Relaxed structures from a DFT study of a single Mo adatom on Ir(111) with a quarter monolayer of I

They can include metastable forms and reference structures, such as a clean host or a free molecule. Learned potentials proposed many of the starting structures, and made any amorphous part.

A clean slab (I4Ir64), relaxed in r2SCAN+rVV10 with the first 32 atoms held:
68
Lattice="10.8442 0 0 5.4221 9.3913 0 0 0 24.1" pbc="T T F"
Ir 1.355 0.783 2
Ir 4.066 0.783 2
Ir 6.778 0.783 2
Ir 9.489 0.783 2
Ir 2.711 3.13 2
Ir 5.422 3.13 2
Ir 8.133 3.13 2
Ir 10.844 3.13 2
Ir 4.067 5.478 2
Ir 6.778 5.478 2
Ir 9.489 5.478 2
Ir 12.2 5.478 2
Ir 5.422 7.826 2
Ir 8.133 7.826 2
Ir 10.844 7.826 2
Ir 13.555 7.826 2
Ir 2.711 1.565 4.214
Ir 5.422 1.565 4.214
Ir 8.133 1.565 4.214
Ir 10.844 1.565 4.214
Ir 4.066 3.913 4.214
Ir 6.778 3.913 4.214
Ir 9.489 3.913 4.214
Ir 12.2 3.913 4.214
Ir 5.422 6.261 4.214
Ir 8.133 6.261 4.214
Ir 10.844 6.261 4.214
Ir 13.555 6.261 4.214
Ir 6.778 8.609 4.214
Ir 9.489 8.609 4.214
Ir 12.2 8.609 4.214
Ir 14.911 8.609 4.214
Ir 0 0 6.444
Ir 2.711 0.001 6.388
Ir 5.422 0 6.444
Ir 8.133 0.001 6.388
Ir 1.357 2.347 6.388
Ir 4.066 2.347 6.388
Ir 6.779 2.347 6.388
Ir 9.488 2.347 6.388
Ir 2.711 4.696 6.444
Ir 5.422 4.697 6.388
Ir 8.133 4.696 6.444
Ir 10.844 4.697 6.388
Ir 4.068 7.043 6.388
Ir 6.777 7.043 6.388
Ir 9.49 7.043 6.388
Ir 12.199 7.043 6.388
Ir 5.422 3.13 8.544
Ir 10.844 3.13 8.544
Ir 8.133 7.826 8.544
Ir 13.555 7.826 8.544
Ir 1.331 0.768 8.588
Ir 4.091 0.768 8.588
Ir 6.753 0.768 8.588
Ir 9.513 0.768 8.588
Ir 2.711 3.159 8.588
Ir 8.133 3.159 8.588
Ir 4.042 5.464 8.588
Ir 6.802 5.464 8.588
Ir 9.464 5.464 8.588
Ir 12.224 5.464 8.588
Ir 5.422 7.854 8.588
Ir 10.844 7.854 8.588
I 2.711 1.565 10.819
I 8.133 1.565 10.819
I 5.422 6.261 10.819
I 10.844 6.261 10.819

A clean slab (I4Ir64), relaxed in PBEsol with the first 32 atoms held:
68
Lattice="10.834 0 0 5.417 9.3825 0 0 0 24.0773" pbc="T T F"
Ir 1.354 0.782 1.998
Ir 4.063 0.782 1.998
Ir 6.771 0.782 1.998
Ir 9.48 0.782 1.998
Ir 2.708 3.127 1.998
Ir 5.417 3.127 1.998
Ir 8.125 3.127 1.998
Ir 10.834 3.127 1.998
Ir 4.063 5.473 1.998
Ir 6.771 5.473 1.998
Ir 9.48 5.473 1.998
Ir 12.188 5.473 1.998
Ir 5.417 7.819 1.998
Ir 8.125 7.819 1.998
Ir 10.834 7.819 1.998
Ir 13.543 7.819 1.998
Ir 2.708 1.564 4.21
Ir 5.417 1.564 4.21
Ir 8.126 1.564 4.21
Ir 10.834 1.564 4.21
Ir 4.063 3.909 4.21
Ir 6.771 3.909 4.21
Ir 9.48 3.909 4.21
Ir 12.188 3.909 4.21
Ir 5.417 6.255 4.21
Ir 8.126 6.255 4.21
Ir 10.834 6.255 4.21
Ir 13.543 6.255 4.21
Ir 6.771 8.601 4.21
Ir 9.48 8.601 4.21
Ir 12.188 8.601 4.21
Ir 14.897 8.601 4.21
Ir 0 0 6.433
Ir 2.708 0.002 6.386
Ir 5.417 0 6.433
Ir 8.125 0.002 6.386
Ir 1.356 2.345 6.386
Ir 4.061 2.345 6.386
Ir 6.773 2.345 6.386
Ir 9.478 2.345 6.386
Ir 2.708 4.691 6.433
Ir 5.417 4.693 6.386
Ir 8.126 4.691 6.433
Ir 10.834 4.693 6.386
Ir 4.065 7.036 6.386
Ir 6.769 7.036 6.386
Ir 9.482 7.036 6.386
Ir 12.186 7.036 6.386
Ir 5.417 3.127 8.539
Ir 10.834 3.127 8.539
Ir 8.125 7.819 8.539
Ir 13.543 7.819 8.539
Ir 1.329 0.767 8.579
Ir 4.088 0.767 8.579
Ir 6.746 0.767 8.579
Ir 9.505 0.767 8.579
Ir 2.708 3.157 8.579
Ir 8.126 3.157 8.579
Ir 4.037 5.458 8.579
Ir 6.797 5.458 8.579
Ir 9.454 5.458 8.579
Ir 12.214 5.458 8.579
Ir 5.417 7.848 8.579
Ir 10.834 7.848 8.579
I 2.708 1.564 10.774
I 8.126 1.564 10.774
I 5.417 6.255 10.774
I 10.834 6.255 10.774

A clean slab (I4Ir64), relaxed in RPBE with the first 32 atoms held:
68
Lattice="10.9924 0 0 5.4962 9.5197 0 0 0 24.4294" pbc="T T F"
Ir 1.374 0.793 2.027
Ir 4.122 0.793 2.027
Ir 6.87 0.793 2.027
Ir 9.618 0.793 2.027
Ir 2.748 3.173 2.027
Ir 5.496 3.173 2.027
Ir 8.244 3.173 2.027
Ir 10.992 3.173 2.027
Ir 4.122 5.553 2.027
Ir 6.87 5.553 2.027
Ir 9.618 5.553 2.027
Ir 12.366 5.553 2.027
Ir 5.496 7.933 2.027
Ir 8.244 7.933 2.027
Ir 10.992 7.933 2.027
Ir 13.741 7.933 2.027
Ir 2.748 1.587 4.271
Ir 5.496 1.587 4.271
Ir 8.244 1.587 4.271
Ir 10.992 1.587 4.271
Ir 4.122 3.967 4.271
Ir 6.87 3.967 4.271
Ir 9.618 3.967 4.271
Ir 12.367 3.967 4.271
Ir 5.496 6.346 4.271
Ir 8.244 6.346 4.271
Ir 10.992 6.346 4.271
Ir 13.74 6.346 4.271
Ir 6.87 8.726 4.271
Ir 9.618 8.726 4.271
Ir 12.366 8.726 4.271
Ir 15.115 8.726 4.271
Ir 0 0 6.533
Ir 2.748 0.002 6.473
Ir 5.496 0 6.533
Ir 8.244 0.002 6.473
Ir 1.376 2.379 6.473
Ir 4.12 2.379 6.473
Ir 6.872 2.379 6.473
Ir 9.616 2.379 6.473
Ir 2.748 4.76 6.533
Ir 5.496 4.762 6.473
Ir 8.244 4.76 6.533
Ir 10.992 4.762 6.473
Ir 4.124 7.139 6.473
Ir 6.868 7.139 6.473
Ir 9.62 7.139 6.473
Ir 12.364 7.139 6.473
Ir 1.35 0.779 8.701
Ir 4.146 0.779 8.701
Ir 6.846 0.779 8.701
Ir 9.643 0.779 8.701
Ir 2.748 3.201 8.701
Ir 5.496 3.173 8.652
Ir 8.244 3.201 8.701
Ir 10.992 3.173 8.652
Ir 4.098 5.539 8.701
Ir 6.894 5.539 8.701
Ir 9.594 5.539 8.701
Ir 12.391 5.539 8.701
Ir 8.244 7.933 8.652
Ir 13.741 7.933 8.652
Ir 5.496 7.961 8.701
Ir 10.992 7.961 8.701
I 2.748 1.587 10.98
I 8.244 1.587 10.98
I 5.496 6.346 10.98
I 10.992 6.346 10.98
